Relaxed surfaces of Ca2MoRe2O12 (C2/c)

Miller indices refer to the conventional cell with roughly a = 7.8 Å, b = 11.8 Å, c = 11.7 Å, beta = 109.3°. A slab's termination, or an adsorbate's site, needn't be the most stable one. Unless it was free, the lattice is the bulk crystal's, which may come from another functional.

A (11-1) slab (8 Ca, 4 Mo, 48 O and 8 Re atoms), relaxed in r2SCAN:
68
Lattice="6.9012 0 0 2.0741 11.5251 0 0 0 30.1854" pbc="T T F"
O 5.717 10.15 7.582
Re 5.405 9.979 9.237
O 5.148 2.499 9.458
O 4.94 8.32 9.546
O 2.972 5.509 9.713
O 4.155 11.099 9.693
O 7.147 4.801 9.89
O 6.863 10.331 10.118
O 2.249 2.815 10.158
Ca 5.165 6.159 10.406
Re 1.835 4.454 10.486
Mo 5.2 2.553 11.149
O 6.831 2.095 11.648
O 7.129 6.917 11.627
Ca 1.851 0.869 11.69
O 4.73 4.247 11.662
O 4.121 1.25 11.817
O 1.903 4.676 12.204
O 2.079 9.126 12.159
O 4.238 7.217 12.33
O 4.76 10.145 12.261
Ca 7.125 10.609 12.413
Mo 3.669 8.849 12.843
Re 7.182 7.064 13.345
O 2.461 11.414 13.601
Ca 3.78 5.201 13.666
O 6.639 8.654 13.737
O 6.091 5.89 13.994
O 1.874 6.792 14
O 2.267 1.824 14.093
O 4.768 3.021 14.201
O 4.523 0.21 14.404
O 3.568 8.91 14.593
Re 3.822 1.729 14.837
Re 0.362 0.002 15.348
O 2.691 4.346 15.593
O 6.562 1.521 15.781
O 8.392 10.235 15.985
O 3.991 11.432 16.093
O 4.385 6.463 16.185
O 7.069 7.366 16.192
O 6.521 4.602 16.448
Ca 2.479 8.055 16.519
O 3.798 1.842 16.584
Re 5.978 6.192 16.84
Mo 2.589 4.407 17.342
Ca 6.035 2.647 17.772
O 1.499 3.111 17.924
O 2.02 6.039 17.855
O 4.18 4.13 18.027
O 4.356 8.58 17.982
O 6.964 0.481 18.368
Ca 2.334 0.862 18.495
O 8.429 9.009 18.524
O 6.329 11.161 18.537
O 6.031 6.339 18.559
Mo 7.96 10.703 19.037
Re 4.423 8.802 19.699
Ca 7.995 7.097 19.78
O 4.009 10.441 20.027
O 6.297 2.925 20.068
O 6.013 8.455 20.295
O 2.103 2.156 20.492
O 3.286 7.747 20.473
O 1.319 4.936 20.639
O 8.012 10.757 20.728
Re 0.854 3.277 20.948
O 7.443 3.106 22.603

A (111) slab (12 Ca, 6 Mo, 72 O and 12 Re atoms), relaxed in r2SCAN with the first 34 atoms held:
102
Lattice="6.9012 0 0 0.6065 14.6292 0 0 0 28.3989" pbc="T T F"
Ca 2.34 9.749 12.318
Ca 4.513 4.838 12.439
O 1.189 7.686 12.511
O 5.723 12.4 12.505
O 3.078 2.792 12.61
O 6.932 5.05 12.762
O 2.109 0.128 12.872
O 4.671 9.88 12.983
O 0.387 2.338 13.248
O 2.846 11.96 13.232
O 5.055 7.096 13.275
Re 3.033 1.37 13.631
Mo 1.077 6.283 13.553
Re 5.748 11.077 13.613
O 2.689 5.62 13.734
O 0.429 10.355 13.821
O 4.588 0.705 13.974
O 5.03 3.433 14.425
O 2.894 8.413 14.578
O 0.634 13.147 14.665
Re 6.585 2.768 14.768
Re 4.476 7.691 14.786
Mo 2.246 12.485 14.845
O 5.169 11.672 15.124
O 2.33 1.801 15.151
O 0.477 6.807 15.167
O 5.553 8.887 15.416
O 0.608 4.01 15.527
O 3.292 13.718 15.636
O 6.54 1.346 15.789
O 4.502 6.368 15.894
O 2.135 11.081 15.888
Ca 5.711 13.929 15.959
Ca 0.983 9.019 16.081
O 0.34 2.246 6.871
O 7.05 14.227 7.635
O 2.187 0.417 7.749
O 6.118 6.935 7.696
O 3.808 12.038 7.764
Re 0.563 0.988 7.984
O 4.835 4.452 7.99
O 2.568 9.438 8.038
Ca 7.234 8.927 8.052
Ca 4.816 14.108 8.073
O 4.889 1.692 8.343
O 0.755 11.416 8.315
O 3.114 6.606 8.502
O 5.328 9.842 8.72
Mo 3.724 10.572 8.728
Re 5.829 5.582 8.769
O 0.421 4.77 9.119
O 0.447 1.524 9.631
O 2.772 2.991 9.751
O 0.876 7.559 9.783
O 5.643 12.679 9.815
Mo 4.264 2.134 9.926
Re 7.257 12.008 9.877
Re 2.48 6.935 10.046
O 5.121 6.013 10.305
O 1.476 13.236 10.342
O 3.232 11.034 10.4
O 3.875 0.496 10.559
O 3.387 8.209 10.794
O 5.38 3.129 10.938
Ca 0.877 3.443 11.03
O 2.451 5.484 11.032
O 0.449 10.67 10.969
Ca 3.679 13.131 11.396
Ca 6.546 5.636 17.003
Ca 1.84 0.695 17.369
O 2.874 8.098 17.43
O 0.872 13.284 17.367
O 4.238 1.01 17.461
O 6.838 10.559 17.605
O 5.743 3.642 17.84
O 6.993 7.733 17.999
O 1.847 5.531 18.057
O 5.104 12.755 18.094
Re 0.844 11.832 18.353
Mo 5.354 2.005 18.473
Re 2.968 6.759 18.522
O 6.846 1.148 18.648
O 4.582 6.088 18.584
O 2.447 11.209 18.616
O 2.27 2.615 18.768
O 2.902 13.998 19.28
Re 4.395 13.186 19.629
Mo 6.5 8.196 19.671
O 4.897 8.925 19.678
O 7.111 12.162 19.897
O 4.729 2.446 20.056
O 2.568 7.352 20.084
Ca 5.408 4.66 20.326
Ca 2.991 9.841 20.347
Re 2.153 3.151 20.415
O 0.755 9.329 20.361
O 5.39 14.316 20.409
O 0.53 3.722 20.65
O 6.417 6.73 20.635
O 4.106 11.832 20.703
O 3.174 4.54 20.764
O 2.376 1.892 21.528

A (001) slab (4 Ca, 2 Mo, 24 O and 4 Re atoms), relaxed in r2SCAN:
34
Lattice="6.9012 0 0 -2.7168 6.3439 0 0 0 25.2731" pbc="T T F"
O 4.557 3 6.933
O 5.982 0.598 7.419
O 0.375 3.207 7.43
Re 5.835 2.292 7.811
Ca 1.716 5.049 8.21
O 3.404 0.719 8.566
O 2.625 3.376 9.411
O 5.524 2.485 9.504
Mo 2.709 1.671 9.886
O 1.079 1.114 10.187
O 0.434 4.965 10.294
O 3.697 1.472 11.382
O 2.903 5.484 11.419
Ca 6.145 1.577 11.636
Re 1.356 4.779 11.74
O 1.433 3.085 12.162
O -1.264 3.891 12.217
O 0.677 0.114 13.111
O 0.657 5.653 13.056
Re -1.962 4.764 13.533
Ca 2.866 1.623 13.637
O 5.314 1.727 13.891
O 3.391 4.06 13.854
O -1.041 4.579 14.979
O 1.031 2.085 15.086
Mo -0.599 1.529 15.387
O 3.487 0.714 15.769
O 3.669 6.167 15.862
O 5.607 2.48 16.707
Ca 4.579 4.495 17.064
Re 3.176 0.907 17.462
O -0.982 6.336 17.843
O 3.029 2.601 17.854
O 4.455 0.199 18.34

A (112) slab (12 Ca, 6 Mo, 72 O and 12 Re atoms), relaxed in r2SCAN with the first 46 atoms held:
102
Lattice="6.9012 0 0 3.3233 19.3737 0 0 0 28.8384" pbc="T T F"
Ca 0.92 4.684 11.806
O 2.356 6.708 12.149
O 5.563 17.625 12.306
O 3.146 15.924 12.478
Re 8.465 16.675 12.456
O 3.324 9.354 12.557
O 2.109 1.051 12.651
O 5.611 13.855 12.73
Re 7.193 13.104 12.752
O 3.194 12.153 12.902
O 3.078 3.696 13.059
Ca 4.513 5.72 13.402
O 7.219 11.547 13.497
O 7.288 3.097 13.564
Re 3.033 2.065 13.695
O 8.27 14.106 13.659
O 6.932 5.845 13.767
O 4.588 1.336 13.863
Mo 4.963 17.733 13.999
O 3.351 18.419 13.989
O 7.886 16.876 14.067
O 8.09 8.462 14.178
Ca 3.7 14.069 14.336
Ca 2.34 10.507 14.503
O 4.851 16.114 14.661
O 2.689 6.157 14.85
Mo 7.978 6.843 14.839
O 5.055 7.7 14.771
O 5.03 3.866 14.976
Re 6.585 3.137 15.143
O 6.009 18.731 15.072
O 4.671 10.47 15.179
O 2.33 2.105 15.274
O 5.723 13.029 15.341
Ca 8.428 18.856 15.437
O 6.54 1.506 15.78
O 2.846 12.423 15.937
O 7.33 10.721 16.109
Re 5.748 11.472 16.086
O 7.509 4.152 16.187
O 2.716 15.222 16.282
Re 4.476 7.901 16.383
O 2.894 8.652 16.36
O 7.378 6.951 16.532
O 3.684 17.868 16.689
Ca 1.797 0.518 17.032
O 3.647 18.265 7.252
O 4.986 3.402 8.914
Re 3.375 18.398 8.92
O 4.794 6.311 8.994
O 8.639 18.899 9.179
O 6.072 8.795 9.252
O 1.24 0.107 9.599
O 3.675 16.83 9.647
O 3.004 8.359 9.922
Re 5.78 7.238 10.012
Ca 7.186 10.642 10.025
O 7.289 6.405 10.195
O 2.551 11.15 10.205
O 2.672 4.219 10.386
Mo 4.317 3.572 10.464
O 3.841 13.697 10.529
Ca 3.276 0.02 10.805
O 5.315 11.362 11.011
O 4.205 1.911 11.147
O 7.701 12.93 11.12
Ca 4.973 15.599 11.114
Mo 3.704 12.063 11.167
O 5.443 4.539 11.546
Re 2.402 8.329 11.513
O 7.699 9.009 11.464
O 7.383 15.715 11.484
O 5.034 7.381 11.585
O 8.515 18.221 11.722
O 4.426 6.355 17.117
O 4.175 0.663 17.293
Re 3.638 16.247 17.325
O 7.907 17.195 17.254
O 5.558 8.861 17.354
O 5.242 15.567 17.374
O 5.413 3.291 17.692
Ca 7.968 8.977 17.724
O 5.24 11.646 17.719
Mo 2.336 12.513 17.671
O 7.626 13.214 17.827
Ca 6.342 5.182 18.034
O 2.199 10.879 18.309
Mo 5.301 1.63 18.375
O 6.946 0.983 18.453
O 3.489 13.426 18.633
O 5.652 18.171 18.643
Ca 5.755 13.934 18.813
Re 7.161 17.338 18.826
O 3.036 16.217 18.917
O 1.477 5.095 19.239
O 2.365 7.746 19.192
O 6.869 15.781 19.586
O 4.302 5.677 19.66
O 8.147 18.265 19.844
O 4.632 1.8 19.924
Re 2.665 6.178 19.918
O 2.393 6.311 21.586

A (010) slab (8 Ca, 4 Mo, 48 O and 8 Re atoms), relaxed in r2SCAN:
68
Lattice="7.5996 0 0 -3.8326 11.0878 0 0 0 25.9417" pbc="T T F"
O 0.26 2.132 7.63
O 5.424 3.412 7.63
O 4.092 6.074 7.571
O 1.234 6.343 7.599
O 0.617 10.288 7.599
O -2.241 10.558 7.571
Re 2.702 6.401 8.523
Re -0.852 10.231 8.523
Mo -0.958 2.772 8.645
Ca -0.923 6.268 8.794
Ca 2.774 10.364 8.794
O 2.917 8.025 9.104
O -1.066 8.606 9.104
O 6.07 1.301 9.612
O -0.387 4.243 9.612
O 3.108 0.32 9.788
O 2.575 5.224 9.788
O 5.073 6.031 10.443
O -3.222 10.601 10.443
O 1.283 2.277 10.595
O 4.4 3.267 10.595
O 0.527 6.862 10.607
O 1.324 9.77 10.607
Re 0.966 0.846 11.495
Ca 4.755 0.964 11.491
Ca 0.928 4.58 11.491
Re 4.718 4.698 11.495
Mo 0.925 8.316 11.59
O 7.138 1.166 12.41
O -1.455 4.378 12.41
O 2.367 0.474 12.478
O 3.317 5.07 12.478
O 2.292 7.93 12.614
O -0.441 8.702 12.614
O 4.208 2.386 13.328
O 1.475 3.158 13.328
O 0.45 6.018 13.464
O 5.222 6.709 13.532
O -3.371 9.922 13.532
O 1.4 10.614 13.464
Mo 2.842 2.772 14.351
Re -0.951 6.389 14.447
Re 2.801 10.242 14.447
Ca 2.839 6.508 14.45
Ca -0.988 10.124 14.45
O 2.443 1.318 15.334
O 3.24 4.226 15.334
O -0.633 7.82 15.347
O 2.484 8.811 15.347
O 6.989 0.487 15.499
O -1.306 5.057 15.499
O 1.192 5.864 16.154
O 0.659 10.767 16.154
O 4.154 6.845 16.33
O -2.303 9.787 16.33
O 4.833 2.481 16.838
O 0.85 3.062 16.838
Ca 0.993 0.724 17.147
Ca 4.69 4.82 17.147
Mo -2.874 8.316 17.297
Re 4.619 0.857 17.418
Re 1.065 4.687 17.418
O 3.15 0.8 18.343
O 2.533 4.744 18.343
O -1.657 7.676 18.311
O 3.507 8.956 18.311
O 6.008 0.53 18.371
O -0.325 5.014 18.371

A (111) slab (12 Ca, 6 Mo, 72 O and 12 Re atoms), relaxed in r2SCAN with the first 68 atoms held:
102
Lattice="6.9012 0 0 0.6065 14.6292 0 0 0 32.624" pbc="T T F"
Ca 6.524 5.61 12.027
Ca 1.797 0.7 12.148
O 5.373 3.548 12.219
O 3.006 8.262 12.213
O 0.967 13.283 12.318
O 4.216 0.911 12.471
O 6.9 10.619 12.58
O 1.954 5.742 12.691
O 7.031 7.822 12.94
O 2.339 2.957 12.984
O 5.178 12.828 12.956
Mo 5.261 2.144 13.262
Re 3.031 6.938 13.321
Re 0.922 11.861 13.34
O 6.873 1.482 13.443
O 4.613 6.216 13.529
O 2.478 11.196 13.683
O 2.92 13.924 14.133
O 0.178 4.274 14.286
O 4.819 9.009 14.373
Re 1.76 3.553 14.495
Re 4.475 13.259 14.476
Mo 6.431 8.347 14.554
O 2.452 7.534 14.832
O 4.661 2.669 14.875
O 7.121 12.292 14.859
O 2.837 4.749 15.125
O 5.399 14.501 15.236
O 0.575 9.58 15.345
O 4.43 11.837 15.498
O 1.785 2.229 15.603
O 6.319 6.943 15.596
Ca 2.994 9.791 15.668
Ca 5.168 4.881 15.789
Ca 3.808 1.472 16.835
O 0.289 4.123 17.021
Ca 6.587 11.191 16.956
O 3.263 14.039 17.028
O 5.152 9.145 17.126
O 2.105 11.402 17.279
O 4.183 6.481 17.388
O 6.139 1.603 17.499
O 4.314 3.683 17.748
O 2.461 8.69 17.765
O 7.129 13.448 17.792
Re 0.314 2.8 18.129
Re 5.107 7.723 18.148
Mo 3.151 12.635 18.07
O 1.897 2.078 18.338
O 4.763 11.973 18.251
O 6.662 7.058 18.491
O 7.104 9.785 18.941
O 4.362 0.136 19.095
O 2.102 4.87 19.181
Re 1.758 9.12 19.284
Re 6.551 14.043 19.303
Mo 3.714 4.208 19.362
O 6.637 3.395 19.64
O 4.404 8.153 19.668
O 2.551 13.16 19.684
O 0.12 0.61 19.933
O 2.682 10.362 20.044
O 4.76 5.441 20.153
O 1.713 7.698 20.306
O 3.602 2.804 20.405
O 6.576 12.72 20.411
Ca 0.278 5.652 20.476
Ca 2.451 0.742 20.597
O 2.506 2.423 7.653
O 5.097 7.399 7.802
O 2.627 12.498 8.148
Re 2.98 2.554 9.278
Re 4.851 7.896 9.399
O 4.358 1.514 9.586
O 3.366 4.19 9.615
O 3.215 8.443 9.575
O 7.343 13.578 9.604
Mo 2.025 12.778 9.704
O 6.037 9.117 9.79
O 1.646 2.062 10.313
O 5.204 6.554 10.469
O 1.893 11.203 10.551
O 3.236 13.811 10.603
Ca 5.464 14.16 10.664
Ca 1.194 9.229 10.957
Ca 1.487 11.752 21.667
Ca 4.118 6.822 21.96
O 6.346 7.171 22.021
O 0.787 9.778 22.073
O 4.378 14.428 22.155
O 0.428 4.29 22.311
O 3.545 11.864 22.834
Mo 0.656 8.204 22.92
O 5.609 2.163 23.009
O 4.618 4.838 23.038
O 2.239 7.404 23.02
O 6.367 12.538 23.049
Re 4.731 13.085 23.225
Re 5.995 3.798 23.345
O 6.955 8.483 24.476
O 4.485 13.582 24.822
O 6.47 3.929 24.971

A (021) slab (12 Ca, 6 Mo, 72 O and 12 Re atoms), relaxed in r2SCAN with the first 64 atoms held:
102
Lattice="7.5996 0 0 -0.0328 12.495 0 0 0 33.2514" pbc="T T F"
O 1.267 6.471 11.988
O 6.953 8.545 12.162
Re 0.927 4.811 12.326
Ca 4.668 4.759 12.316
Re 2.81 11.006 12.427
Ca 6.551 10.968 12.391
O 4.32 7.161 12.622
O 2.497 9.316 12.563
O 0.404 1.981 12.881
O 2.362 4.139 13.01
O 5.279 2.662 13.235
O 7.13 4.726 13.381
Mo 6.641 1.845 13.974
O 5.13 9.735 13.959
O 3.15 11.684 13.98
O 6.237 0.104 14.18
Mo 4.725 7.994 14.165
O 0.584 10.65 14.159
O 4.236 5.113 14.759
O 6.088 7.177 14.904
O 1.405 5.7 15.129
O 3.363 7.858 15.259
O 7.046 2.678 15.517
O 1.27 0.523 15.577
Re 0.924 11.328 15.713
Ca 4.782 11.366 15.749
Re 2.84 5.028 15.813
Ca 6.699 5.08 15.823
O 4.413 1.294 15.977
O 2.5 3.368 16.151
O 2.32 10.514 16.388
O 0.446 8.524 16.596
O 7.088 11.154 16.655
O 5.214 9.164 16.864
O 5.067 3.815 17.1
O 3.153 5.888 17.274
Ca 0.868 2.103 17.428
Re 4.726 2.155 17.438
Ca 2.752 8.312 17.503
Re 6.61 8.35 17.539
O 0.521 4.505 17.734
O 6.297 6.66 17.675
O 4.171 11.82 17.993
O 6.162 1.483 18.122
O 1.479 0.006 18.347
O 3.33 2.07 18.493
O 1.33 7.079 19.072
O 6.95 9.028 19.092
Mo 2.809 11.684 19.086
Mo 0.925 5.338 19.277
O 4.384 7.994 19.271
O 2.404 9.943 19.292
O 0.437 2.457 19.871
O 2.288 4.521 20.016
O 5.205 3.043 20.241
O 7.162 5.202 20.371
O 3.246 0.022 20.629
O 5.037 10.362 20.689
Re 4.724 8.672 20.825
Ca 2.899 2.424 20.935
Re 6.64 2.372 20.925
Ca 0.983 8.71 20.861
O 0.581 11.133 21.089
O 6.3 0.712 21.263
O 0.626 10.069 7.659
O 4.757 1.612 8.435
O 0.967 0.034 9.04
Mo 0.808 10.763 9.192
O 0.376 7.735 9.662
O 5.077 8.193 9.956
O 2.291 10.078 10.016
Re 4.788 1.894 10.101
O 6.994 10.361 10.235
O 4.909 3.616 10.342
Ca 0.955 1.456 10.707
Re 6.581 7.713 10.689
Ca 2.759 8.056 10.676
O 6.166 1.07 10.796
O 3.276 1.407 10.796
O 0.712 3.949 10.842
O 6.321 6.033 11.077
O 4.275 11.289 11.564
O 1.406 11.906 11.869
O 6.128 7.772 21.383
O 3.259 8.389 21.687
O 1.246 1.15 22.174
O 6.855 3.234 22.41
Ca 6.612 5.727 22.544
O 4.291 5.775 22.456
O 1.4 6.112 22.455
Ca 4.775 11.622 22.575
Re 0.953 11.965 22.563
O 2.658 3.567 22.91
O 0.54 9.317 23.016
Re 2.779 5.289 23.151
O 5.243 9.6 23.235
O 2.457 11.485 23.295
O 7.158 11.943 23.59
Mo 6.726 8.915 24.06
O 6.6 7.149 24.211
O 2.81 5.571 24.817
O 6.908 9.609 25.593
